Relaxed surfaces of Hf3Sc2N4 (C2/m)

Miller indices refer to the conventional cell with roughly a = 10.1 Å, b = 4.5 Å, c = 7.2 Å, beta = 135.0°. A slab's termination, or an adsorbate's site, needn't be the most stable one. Unless it was free, the lattice is the bulk crystal's, which may come from another functional.

A (010) slab (12 Hf, 16 N and 8 Sc atoms), relaxed in RPBE:
36
Lattice="7.2019 0 0 0.0312 7.2917 0 0 0 21.8032" pbc="T T F"
N 5.783 2.946 7.443
N 1.45 4.346 7.443
Sc 4.945 0.811 7.538
N 2.864 1.487 7.457
N 4.369 5.805 7.457
Sc 2.288 6.481 7.538
Hf 0.809 2.299 7.618
Hf 3.617 3.646 7.637
Hf 6.424 4.992 7.618
Hf 0 0 9.732
N 5.035 0.701 9.751
Hf 2.859 1.379 9.788
N 0.72 2.194 9.757
Sc 5.817 2.861 9.788
Sc 1.416 4.43 9.788
N 6.513 5.098 9.757
Hf 4.374 5.912 9.788
N 2.198 6.591 9.751
Sc 5.001 0.784 12.015
N 2.896 1.452 12.046
Hf 0.758 2.266 12.015
Hf 6.476 5.025 12.015
N 4.337 5.84 12.046
Sc 2.232 6.507 12.015
N 5.783 2.945 12.052
Hf 3.617 3.646 12.071
N 1.45 4.347 12.052
Hf 0 0 14.166
Hf 2.807 1.347 14.185
Hf 4.426 5.945 14.185
N 0.752 2.159 14.346
Sc 5.873 2.835 14.265
Sc 1.36 4.456 14.265
N 6.481 5.132 14.346
N 5.035 0.7 14.36
N 2.198 6.591 14.36

A (010) slab with H added as an adsorbate (1 H, 12 Hf, 16 N and 8 Sc atoms), relaxed in RPBE with the first 18 atoms held:
37
Lattice="7.2019 0 0 0.0312 7.2917 0 0 0 21.8032" pbc="T T F"
N 2.864 1.487 6.207
N 5.783 2.946 6.193
N 1.45 4.346 6.193
N 4.369 5.805 6.207
Sc 4.945 0.811 6.288
Sc 2.288 6.481 6.288
Hf 0.809 2.299 6.368
Hf 3.617 3.646 6.387
Hf 6.424 4.992 6.368
Hf 0 0 8.482
N 5.035 0.701 8.501
Hf 2.859 1.379 8.538
N 0.72 2.194 8.507
Sc 5.817 2.861 8.538
Sc 1.416 4.43 8.538
N 6.513 5.098 8.507
Hf 4.374 5.912 8.538
N 2.198 6.591 8.501
Sc 5.002 0.779 10.759
N 2.894 1.449 10.796
Hf 0.753 2.264 10.759
N 5.788 2.945 10.802
Hf 3.617 3.646 10.779
N 1.445 4.346 10.802
Hf 6.48 5.028 10.759
N 4.34 5.843 10.796
Sc 2.231 6.513 10.759
H 3.617 3.646 12.849
Hf 0 0 12.932
Hf 2.8 1.335 12.935
Hf 4.433 5.957 12.935
Sc 5.876 2.826 13.004
Sc 1.357 4.466 13.004
N 5.035 0.705 13.121
N 0.755 2.155 13.101
N 6.479 5.136 13.101
N 2.198 6.587 13.121

A (010) slab with H added as an adsorbate (1 H, 12 Hf, 16 N and 8 Sc atoms), relaxed in RPBE with the first 18 atoms held:
37
Lattice="7.2019 0 0 0.0312 7.2917 0 0 0 21.8032" pbc="T T F"
N 2.864 1.487 6.207
N 5.783 2.946 6.193
N 1.45 4.346 6.193
N 4.369 5.805 6.207
Sc 4.945 0.811 6.288
Sc 2.288 6.481 6.288
Hf 0.809 2.299 6.368
Hf 3.617 3.646 6.387
Hf 6.424 4.992 6.368
Hf 0 0 8.482
N 5.035 0.701 8.501
Hf 2.859 1.379 8.538
N 0.72 2.194 8.507
Sc 5.817 2.861 8.538
Sc 1.416 4.43 8.538
N 6.513 5.098 8.507
Hf 4.374 5.912 8.538
N 2.198 6.591 8.501
Sc 4.992 0.798 10.761
N 2.892 1.459 10.818
Hf 0.765 2.265 10.781
N 5.783 2.942 10.82
Hf 3.613 3.645 10.8
N 1.445 4.345 10.818
Hf 6.478 5.001 10.763
N 4.354 5.849 10.8
Sc 2.234 6.517 10.776
Hf 0.041 0.004 12.942
Hf 4.43 5.937 12.917
N 5.099 0.634 13.02
Hf 2.872 1.403 13.029
Sc 1.353 4.435 13.023
N 0.749 2.158 13.107
Sc 5.779 2.807 13.081
N 6.483 5.144 13.089
N 2.226 6.603 13.151
H 3.873 2.553 14.382
